Relaxed structures from a DFT study of one W atom on free-standing pristine graphene

They can include metastable forms and reference structures, such as a clean host or a free molecule. Learned potentials proposed many of the starting structures, and made any amorphous part.

A slab (C72W), relaxed in r2SCAN+rVV10:
73
Lattice="14.7285 0 0 -7.3642 12.7552 0 0 0 14" pbc="T T F"
C 3.693 0.693 5.816
C 6.145 0.694 5.806
C 8.597 0.694 5.811
C 11.048 0.694 5.835
C 2.467 1.403 5.833
C 4.919 1.403 5.81
C 7.371 1.403 5.806
C 9.822 1.404 5.818
C 2.465 2.822 5.831
C 4.918 2.821 5.81
C 7.371 2.82 5.804
C 9.824 2.821 5.81
C 12.276 2.826 5.829
C -1.222 3.536 5.829
C 1.238 3.534 5.834
C 3.69 3.529 5.817
C 6.144 3.529 5.804
C 8.598 3.529 5.802
C 11.051 3.531 5.81
C -1.221 4.949 5.809
C 1.236 4.95 5.816
C 3.69 4.947 5.809
C 6.144 4.946 5.8
C 8.598 4.947 5.796
C 11.053 4.949 5.799
C -2.449 5.657 5.798
C 0.008 5.657 5.809
C 2.463 5.656 5.809
C 4.917 5.655 5.802
C 7.371 5.655 5.796
C 9.825 5.655 5.793
C -2.448 7.073 5.794
C 0.008 7.073 5.801
C 2.462 7.073 5.804
C 4.917 7.072 5.801
C 7.372 7.071 5.795
C 9.826 7.072 5.79
C -3.675 7.781 5.791
C -1.22 7.781 5.796
C 1.235 7.781 5.802
C 3.689 7.78 5.803
C 6.144 7.78 5.8
C 8.599 7.78 5.792
C -3.674 9.197 5.793
C -1.22 9.198 5.797
C 1.235 9.198 5.804
C 3.688 9.196 5.809
C 6.144 9.195 5.807
C 8.601 9.196 5.797
C -4.901 9.904 5.797
C -2.447 9.906 5.796
C 0.007 9.906 5.802
C 2.461 9.906 5.811
C 4.916 9.903 5.815
C 7.372 9.904 5.807
C -4.9 11.321 5.808
C -2.446 11.323 5.802
C 0.008 11.323 5.805
C 2.461 11.323 5.818
C 4.914 11.319 5.833
C 7.374 11.317 5.827
C -6.124 12.027 5.827
C -3.672 12.032 5.808
C -1.22 12.032 5.804
C 1.233 12.032 5.812
C 3.686 12.03 5.832
C 1.247 0.69 5.852
C 13.501 0.69 5.903
C 0.015 1.407 5.902
C 12.269 1.407 5.854
C 0.01 2.833 5.853
C 6.142 12.02 5.852
W 14.121 1.043 8.21

A slab (C72W, net moment 4 μB), relaxed in r2SCAN+rVV10:
73
Lattice="14.7285 0 0 -7.3642 12.7552 0 0 0 14" pbc="T T F"
C 3.684 0.698 5.818
C 6.137 0.698 5.799
C 8.589 0.698 5.792
C 11.042 0.698 5.804
C 2.461 1.406 5.836
C 4.911 1.408 5.807
C 7.363 1.408 5.794
C 9.815 1.408 5.794
C 12.265 1.406 5.823
C 2.461 2.827 5.834
C 4.911 2.824 5.807
C 7.363 2.825 5.794
C 9.815 2.824 5.792
C 12.265 2.827 5.82
C -1.238 3.542 5.845
C 3.684 3.534 5.816
C 6.137 3.534 5.8
C 8.589 3.534 5.792
C 11.042 3.534 5.8
C -1.231 4.955 5.824
C 1.229 4.955 5.831
C 3.683 4.952 5.813
C 6.137 4.951 5.801
C 8.59 4.951 5.795
C 11.043 4.953 5.799
C -2.459 5.662 5.806
C -0.001 5.663 5.824
C 2.456 5.662 5.816
C 4.909 5.66 5.806
C 7.363 5.659 5.799
C 9.817 5.66 5.796
C -2.457 7.078 5.802
C -0.001 7.077 5.809
C 2.455 7.078 5.808
C 4.909 7.077 5.806
C 7.363 7.076 5.804
C 9.818 7.077 5.8
C -3.684 7.786 5.801
C -1.229 7.787 5.803
C 1.227 7.787 5.805
C 3.682 7.785 5.805
C 6.136 7.785 5.808
C 8.59 7.786 5.805
C -3.683 9.202 5.805
C -1.228 9.202 5.8
C 1.226 9.202 5.8
C 3.681 9.202 5.804
C 6.136 9.201 5.814
C 8.591 9.201 5.815
C -4.91 9.91 5.814
C -2.456 9.911 5.803
C -0.001 9.911 5.798
C 2.453 9.911 5.8
C 4.907 9.909 5.811
C 7.363 9.91 5.822
C -4.908 11.325 5.823
C -2.455 11.327 5.806
C -0.001 11.328 5.796
C 2.453 11.328 5.799
C 4.906 11.325 5.816
C 7.363 11.325 5.837
C -6.136 12.033 5.841
C -3.681 12.035 5.817
C -1.228 12.037 5.8
C 1.225 12.037 5.794
C 3.679 12.035 5.806
C 6.133 12.032 5.835
C 1.236 0.69 5.859
C 13.49 0.691 5.851
C -0.001 1.399 5.903
C -0.001 2.833 5.9
C 1.236 3.542 5.853
W -0.012 2.114 8.208

A slab (C72W, net moment 4 μB), relaxed in r2SCAN+rVV10:
73
Lattice="14.7285 0 0 -7.3642 12.7552 0 0 0 14" pbc="T T F"
C 3.686 0.709 5.834
C 6.137 0.709 5.81
C 8.59 0.709 5.806
C 11.041 0.708 5.82
C 4.912 1.419 5.815
C 7.363 1.418 5.805
C 9.815 1.418 5.813
C 12.267 1.418 5.839
C 2.458 2.84 5.827
C 4.91 2.835 5.806
C 7.363 2.835 5.803
C 9.816 2.835 5.816
C 12.269 2.837 5.839
C -1.232 3.548 5.84
C 3.683 3.546 5.805
C 6.136 3.544 5.799
C 8.59 3.544 5.806
C 11.044 3.544 5.824
C 1.228 3.551 5.829
C -1.23 4.964 5.821
C 1.227 4.963 5.807
C 3.682 4.963 5.792
C 6.136 4.961 5.792
C 8.59 4.961 5.803
C 11.044 4.961 5.817
C -2.458 5.671 5.816
C -0.002 5.672 5.81
C 2.455 5.672 5.793
C 4.909 5.67 5.786
C 7.362 5.669 5.794
C 9.817 5.669 5.808
C -2.456 7.087 5.809
C -0.002 7.088 5.801
C 2.453 7.088 5.787
C 4.908 7.087 5.783
C 7.362 7.086 5.793
C 9.818 7.086 5.806
C -3.684 7.795 5.809
C -1.229 7.796 5.805
C 1.226 7.796 5.792
C 3.68 7.795 5.783
C 6.135 7.794 5.788
C 8.59 7.794 5.802
C -3.683 9.211 5.813
C -1.229 9.213 5.805
C 1.226 9.212 5.793
C 3.68 9.212 5.787
C 6.133 9.21 5.794
C 8.591 9.21 5.809
C -4.91 9.917 5.819
C -2.456 9.92 5.813
C -0.002 9.921 5.8
C 2.452 9.92 5.792
C 4.907 9.918 5.794
C 7.361 9.918 5.808
C -4.908 11.334 5.836
C -2.455 11.338 5.819
C -0.002 11.338 5.803
C 2.452 11.338 5.8
C 4.906 11.336 5.808
C 7.361 11.331 5.829
C -3.681 12.045 5.834
C -1.228 12.047 5.811
C 1.225 12.047 5.803
C 3.678 12.046 5.809
C 6.13 12.042 5.83
C 1.233 0.705 5.907
C 13.488 0.705 5.857
C -0.009 1.422 5.906
C 2.465 1.422 5.854
C -0.004 2.847 5.856
C -6.136 12.034 5.856
W 0.646 1.044 8.217

A slab (C72W), relaxed in r2SCAN+rVV10:
73
Lattice="14.7285 0 0 -7.3642 12.7552 0 0 0 14" pbc="T T F"
C 1.229 0.713 5.897
C 3.683 0.71 5.894
C 6.136 0.709 5.895
C 8.589 0.71 5.897
C 11.043 0.713 5.899
C 13.5 0.718 5.902
C 0.001 1.422 5.897
C 2.455 1.42 5.893
C 4.908 1.418 5.893
C 7.363 1.418 5.895
C 9.816 1.42 5.897
C 12.27 1.422 5.899
C 0 2.837 5.893
C 2.454 2.836 5.89
C 4.908 2.835 5.891
C 7.363 2.835 5.894
C 9.817 2.836 5.896
C 12.271 2.837 5.896
C -1.229 3.545 5.894
C 1.227 3.544 5.89
C 3.682 3.543 5.889
C 6.136 3.544 5.892
C 8.59 3.543 5.895
C 11.045 3.544 5.896
C -1.228 4.961 5.893
C 1.226 4.961 5.889
C 3.68 4.96 5.889
C 6.136 4.959 5.893
C 8.591 4.96 5.895
C 11.046 4.961 5.896
C -2.456 5.669 5.895
C -0.001 5.669 5.891
C 2.453 5.668 5.889
C 4.907 5.667 5.892
C 7.364 5.667 5.895
C 9.818 5.668 5.896
C -2.456 7.087 5.896
C -0.001 7.087 5.893
C 2.452 7.084 5.892
C 4.906 7.082 5.896
C 7.366 7.083 5.898
C 9.82 7.084 5.897
C -3.682 7.794 5.897
C -1.229 7.796 5.895
C 1.225 7.794 5.893
C 3.679 7.791 5.896
C 6.136 7.786 5.901
C 8.593 7.791 5.899
C -3.68 9.212 5.898
C -1.228 9.212 5.895
C 1.224 9.212 5.895
C 3.673 9.208 5.901
C 6.136 9.202 5.912
C 8.599 9.208 5.902
C -4.906 9.921 5.9
C -2.455 9.921 5.896
C -0.002 9.921 5.895
C 2.449 9.921 5.898
C 4.899 9.916 5.913
C 7.372 9.916 5.912
C -4.906 11.338 5.899
C -2.455 11.338 5.896
C -0.002 11.338 5.896
C 2.449 11.338 5.899
C 4.899 11.344 5.912
C 7.372 11.343 5.914
C -3.681 12.047 5.896
C -1.229 12.048 5.895
C 1.223 12.047 5.897
C -6.13 12.052 5.902
C 3.673 12.052 5.902
C 6.135 12.057 5.913
W 6.136 10.63 8.111

A slab (C72W, net moment 2 μB), relaxed in r2SCAN+rVV10:
73
Lattice="14.7285 0 0 -7.3642 12.7552 0 0 0 14" pbc="T T F"
C 3.666 4.928 5.844
C 2.433 5.64 5.844
C 3.682 3.522 5.94
C 1.207 4.95 5.94
C 4.898 5.62 5.87
C 4.878 7.023 5.941
C 2.416 7.053 5.87
C 3.641 7.737 5.941
C 4.915 2.812 6.005
C 6.146 3.512 5.998
C 6.137 4.927 5.952
C -0.024 5.664 6.005
C -0.034 7.08 5.997
C 1.196 7.779 5.952
C 4.92 1.403 6.141
C 2.459 2.839 6.088
C 7.375 2.808 6.117
C 1.228 3.55 6.088
C 8.592 4.932 6.138
C -1.246 4.964 6.141
C 7.362 5.635 6.058
C 6.095 7.696 6.133
C -1.258 7.792 6.117
C 3.616 9.128 6.133
C 1.197 9.195 6.059
C -0.027 9.908 6.139
C 6.149 0.694 6.174
C 7.382 1.394 6.181
C 8.603 3.515 6.179
C 11.034 4.953 6.221
C -2.476 5.673 6.173
C 9.806 5.66 6.195
C 7.347 7.046 6.162
C -2.485 7.091 6.18
C -1.259 9.209 6.179
C 2.426 9.887 6.162
C -0.003 11.323 6.196
C -1.23 12.034 6.222
C 3.694 0.715 6.316
C 8.614 0.686 6.294
C 2.482 1.453 6.349
C 9.831 2.811 6.323
C 0.015 2.877 6.349
C 11.046 3.536 6.321
C -1.23 3.558 6.316
C 9.796 7.084 6.261
C -3.715 7.804 6.293
C 8.565 7.79 6.321
C -2.483 9.92 6.323
C -2.463 11.335 6.322
C 2.462 11.314 6.322
C 1.235 12.026 6.262
C 9.848 1.388 6.426
C 6.069 9.079 6.386
C -3.724 9.224 6.425
C 4.826 9.797 6.386
C 12.279 2.84 6.464
C -3.681 12.055 6.464
C 8.555 9.194 6.614
C 3.683 12.007 6.615
C 11.075 0.686 6.671
C -4.946 9.935 6.671
C 1.307 0.817 6.786
C 0.052 1.541 6.786
C 12.295 1.457 6.793
C -4.888 11.378 6.793
C 7.251 9.712 6.862
C 4.783 11.137 6.862
C 13.566 0.926 7.179
C -5.983 12.212 7.179
C 7.643 11.863 7.972
C 6.45 12.551 7.972
W 6.134 10.626 8.156

A slab (C72W), relaxed in r2SCAN+rVV10:
73
Lattice="14.7285 0 0 -7.3642 12.7552 0 0 0 14" pbc="T T F"
C 6.142 3.506 5.547
C 3.687 4.932 5.538
C 6.143 4.918 5.52
C 8.6 4.918 5.546
C 4.913 5.629 5.513
C 7.372 5.621 5.515
C 4.908 7.041 5.527
C 7.373 7.035 5.512
C 9.831 7.039 5.537
C 2.455 7.06 5.546
C 6.138 7.731 5.549
C 8.605 7.736 5.506
C 3.682 7.756 5.545
C 6.137 0.677 5.611
C 8.602 0.679 5.635
C 4.906 1.385 5.616
C 7.371 1.382 5.603
C 4.912 2.804 5.575
C 7.372 2.799 5.577
C 3.692 3.519 5.579
C 8.598 3.504 5.589
C 11.056 4.926 5.626
C 1.235 4.952 5.611
C -2.456 5.646 5.638
C 2.462 5.649 5.553
C 9.828 5.626 5.56
C 0.006 5.653 5.633
C -2.458 7.064 5.599
C 0 7.066 5.594
C -3.684 7.769 5.576
C -1.229 7.775 5.602
C 1.227 7.772 5.566
C 6.149 9.143 5.573
C 8.607 9.148 5.567
C -3.694 9.194 5.623
C -1.234 9.19 5.606
C 1.225 9.189 5.573
C 3.675 9.169 5.565
C 7.396 9.812 5.605
C -2.467 9.899 5.633
C -0.003 9.896 5.598
C 2.457 9.892 5.57
C 4.897 9.877 5.551
C -2.484 11.316 5.648
C -0.005 11.314 5.615
C 2.465 11.312 5.608
C 4.905 11.294 5.591
C -1.242 12.02 5.625
C 1.229 12.017 5.626
C 3.675 0.687 5.683
C 2.461 1.412 5.732
C 9.834 1.387 5.697
C 2.464 2.823 5.66
C 9.83 2.799 5.667
C 1.247 3.545 5.685
C 11.055 3.509 5.696
C -1.224 4.94 5.699
C -4.922 9.899 5.671
C -3.725 12.022 5.702
C 3.704 12.014 5.668
C 11.074 0.689 5.81
C 12.279 2.808 5.846
C 0.028 2.854 5.846
C -1.22 3.541 5.829
C -4.982 11.324 5.779
C 1.234 0.727 5.908
C 12.269 1.403 5.998
C 0.061 1.478 6.021
C -6.216 12.052 5.983
C 13.552 0.78 6.423
W 6.63 11.337 6.607
C 13.708 0.333 7.771
C 6.784 12.129 8.494

A slab (C72W, net moment 2 μB), relaxed in r2SCAN+rVV10:
73
Lattice="14.7285 0 0 -7.3642 12.7552 0 0 0 14" pbc="T T F"
C 6.115 4.956 5.538
C 2.425 5.666 5.548
C 4.884 5.663 5.527
C 7.343 5.662 5.537
C 2.416 7.077 5.522
C 4.874 7.074 5.525
C 7.336 7.081 5.533
C 1.186 7.787 5.536
C 3.641 7.778 5.522
C 6.101 7.775 5.535
C 1.179 9.202 5.529
C 3.624 9.188 5.547
C 6.102 9.187 5.526
C 2.403 9.909 5.52
C 2.395 11.327 5.512
C 1.178 12.04 5.543
C 6.115 0.703 5.631
C 8.567 0.701 5.573
C 7.344 1.411 5.588
C 9.807 1.405 5.62
C 4.89 2.839 5.622
C 7.346 2.83 5.582
C 9.804 2.82 5.623
C 6.117 3.54 5.572
C 8.573 3.534 5.584
C 11.04 3.514 5.644
C 3.668 3.553 5.61
C -1.256 4.949 5.633
C 11.028 4.941 5.617
C 1.199 4.964 5.598
C 3.659 4.963 5.55
C 8.57 4.952 5.568
C -2.484 5.66 5.615
C -0.03 5.663 5.596
C 9.798 5.66 5.592
C -2.491 7.081 5.604
C -0.037 7.08 5.567
C 9.79 7.08 5.6
C -3.715 7.796 5.621
C -1.265 7.791 5.589
C 8.562 7.799 5.574
C -1.267 9.205 5.597
C 8.549 9.223 5.639
C -0.043 9.914 5.557
C 4.841 9.905 5.562
C 7.325 9.904 5.565
C -0.044 11.332 5.566
C 4.797 11.319 5.601
C -1.264 12.045 5.624
C 3.617 12.035 5.57
C 11.031 0.694 5.674
C 4.887 1.417 5.69
C 12.271 2.792 5.709
C 2.444 2.86 5.694
C -1.245 3.534 5.699
C 1.21 3.553 5.678
C -3.718 9.218 5.683
C -2.493 9.92 5.664
C -2.491 11.335 5.691
C 3.674 0.721 5.824
C 12.295 1.354 5.784
C 2.456 1.458 5.849
C -0.01 2.845 5.75
C -4.943 9.942 5.789
C -3.71 12.045 5.837
C 0.01 1.439 5.918
C 13.543 0.648 5.988
C 1.247 0.798 6.024
C -4.921 11.333 5.983
C -6.102 12.13 6.413
W 6.504 11.411 6.597
C -6.563 12.03 7.762
C 7.116 11.926 8.488

A slab (C72W, net moment 4 μB), relaxed in r2SCAN+rVV10:
73
Lattice="14.7285 0 0 -7.3642 12.7552 0 0 0 14" pbc="T T F"
W 6.747 11.701 5.792
C 7.359 9.918 8.147
C 7.364 11.344 8.1
C 6.121 12.061 8.102
C 1.225 0.724 8.178
C 3.677 0.719 8.199
C 6.129 0.718 8.206
C 8.583 0.719 8.198
C 11.035 0.72 8.175
C 13.491 0.731 8.153
C -0.006 1.434 8.177
C 2.449 1.43 8.198
C 4.902 1.427 8.206
C 7.356 1.427 8.204
C 9.81 1.428 8.189
C 12.263 1.432 8.171
C -0.007 2.847 8.194
C 2.448 2.847 8.205
C 4.902 2.845 8.208
C 7.356 2.844 8.202
C 9.81 2.845 8.192
C 12.265 2.848 8.186
C -1.236 3.555 8.191
C 1.221 3.555 8.203
C 3.675 3.554 8.208
C 6.129 3.553 8.205
C 8.583 3.553 8.197
C 11.037 3.555 8.191
C -1.236 4.971 8.195
C 1.22 4.971 8.204
C 3.674 4.97 8.206
C 6.129 4.969 8.201
C 8.584 4.97 8.194
C 11.039 4.971 8.191
C -2.463 5.679 8.192
C -0.008 5.68 8.199
C 2.447 5.679 8.205
C 4.901 5.678 8.202
C 7.356 5.678 8.194
C 9.811 5.678 8.19
C -2.462 7.096 8.191
C -0.008 7.096 8.198
C 2.446 7.095 8.202
C 4.9 7.094 8.197
C 7.357 7.093 8.186
C 9.812 7.094 8.184
C -3.689 7.804 8.185
C -1.235 7.805 8.194
C 1.219 7.804 8.2
C 3.673 7.802 8.198
C 6.128 7.802 8.186
C 8.585 7.801 8.179
C -3.689 9.221 8.182
C -1.235 9.221 8.196
C 1.218 9.221 8.198
C 3.672 9.219 8.19
C 6.127 9.215 8.17
C 8.587 9.217 8.164
C -4.915 9.929 8.169
C -2.462 9.93 8.191
C -0.008 9.931 8.199
C 2.444 9.93 8.193
C 4.896 9.925 8.172
C -4.912 11.348 8.171
C -2.461 11.348 8.197
C -0.008 11.347 8.202
C 2.443 11.347 8.19
C 4.89 11.344 8.151
C -6.133 12.061 8.153
C -3.686 12.058 8.191
C -1.235 12.057 8.203
C 1.217 12.057 8.198
C 3.669 12.057 8.173
